Relaxed structures from a DFT study of SiI3 adsorbed on Si-terminated Mo5Si3(110)

They can include metastable forms and reference structures, such as a clean host or a free molecule. Learned potentials proposed many of the starting structures, and made any amorphous part.

A slab (I3Mo30Si25), relaxed in rev-vdW-DF2 with the first 21 atoms held:
58
Lattice="10.0396 0 0 -0.743 10.012 0 0 0 22.5" pbc="T T F"
Si 9.141 0.834 6
Si 7.344 2.503 6
Si 5.547 4.172 6
Si 3.75 5.84 6
Si 1.953 7.509 6
Si 0.156 9.178 6
Mo 6.842 0.161 7.01
Mo 1.4 1.508 7.01
Mo 3.248 3.498 7.01
Mo 7.846 4.845 7.01
Mo -0.346 6.835 7.01
Mo 4.251 8.183 7.01
Si 4.121 0.834 7.129
Si 0.527 4.172 7.129
Si 6.973 7.509 7.129
Mo 8.93 2.409 8.058
Mo 5.758 2.597 8.058
Mo 5.335 5.746 8.058
Mo 2.164 5.935 8.058
Mo 1.741 9.083 8.058
Mo 8.61 9.272 8.058
Mo 5.009 0.008 9.446
Si 0.787 0.824 9.386
Si 7.453 0.839 9.396
Mo 3.232 1.658 9.445
Mo 1.418 3.344 9.433
Si 3.88 4.157 9.396
Si 7.228 4.179 9.37
Mo -0.349 4.997 9.392
Mo 7.86 6.697 9.392
Si 0.294 7.526 9.382
Si 3.615 7.521 9.386
Mo 6.082 8.337 9.434
Mo 8.962 2.401 10.723
Mo 5.788 2.629 10.74
Mo 5.325 5.778 10.723
Mo 2.197 5.888 10.732
Mo 8.561 9.301 10.734
Mo 1.755 9.098 10.799
Mo 7.885 4.887 11.716
Mo -0.327 6.856 11.72
Si 4.093 0.804 11.771
Mo 1.363 1.53 11.827
Si 0.464 4.246 11.754
Si 7.051 7.451 11.754
Mo 4.275 8.147 11.828
Mo 6.795 0.175 11.853
Mo 3.266 3.453 11.852
Si 9.115 0.837 12.806
Si 7.451 2.609 12.814
Si 5.645 4.286 12.814
Si 3.754 5.814 12.806
Si 1.952 7.466 12.791
Si 0.116 9.176 12.795
Si 5.187 1.982 13.59
I 1.962 2.752 14.278
I 5.447 8.835 14.28
I 1.335 8.683 15.261

A slab (I3Mo30Si25), relaxed in rev-vdW-DF2 with the first 21 atoms held:
58
Lattice="10.0396 0 0 -0.743 10.012 0 0 0 22.5" pbc="T T F"
Si 9.141 0.834 6
Si 7.344 2.503 6
Si 5.547 4.172 6
Si 3.75 5.84 6
Si 1.953 7.509 6
Si 0.156 9.178 6
Mo 6.842 0.161 7.01
Mo 1.4 1.508 7.01
Mo 3.248 3.498 7.01
Mo 7.846 4.845 7.01
Mo -0.346 6.835 7.01
Mo 4.251 8.183 7.01
Si 4.121 0.834 7.129
Si 0.527 4.172 7.129
Si 6.973 7.509 7.129
Mo 8.93 2.409 8.058
Mo 5.758 2.597 8.058
Mo 5.335 5.746 8.058
Mo 2.164 5.935 8.058
Mo 1.741 9.083 8.058
Mo 8.61 9.272 8.058
Si 0.773 0.837 9.374
Si 7.455 0.819 9.412
Mo 3.245 1.654 9.423
Mo 1.413 3.356 9.423
Si 3.881 4.168 9.378
Si 7.218 4.168 9.379
Mo -0.354 4.994 9.423
Mo 7.855 6.691 9.424
Si 0.278 7.512 9.379
Si 3.635 7.524 9.389
Mo 6.089 8.332 9.446
Mo 5.013 0.015 9.453
Mo 8.939 2.421 10.7
Mo 5.771 2.551 10.747
Mo 5.346 5.774 10.723
Mo 2.159 5.941 10.719
Mo 1.765 9.098 10.727
Mo 8.579 9.276 10.737
Mo 1.46 1.537 11.71
Mo 3.257 3.482 11.724
Mo 7.861 4.882 11.721
Mo -0.375 6.829 11.729
Si 4.138 0.825 11.826
Si 0.532 4.179 11.827
Si 6.966 7.514 11.818
Mo 6.904 0.177 11.945
Mo 4.193 8.152 11.883
Si 5.56 4.168 12.729
Si 3.749 5.782 12.747
Si 0.155 9.19 12.718
Si 9.253 0.915 12.753
Si 7.401 2.579 12.77
Si 1.874 7.477 12.774
Si 4.055 8.494 14.331
I 6.355 9.698 14.814
I 3.254 0.137 15.474
I 4.028 6.539 15.962
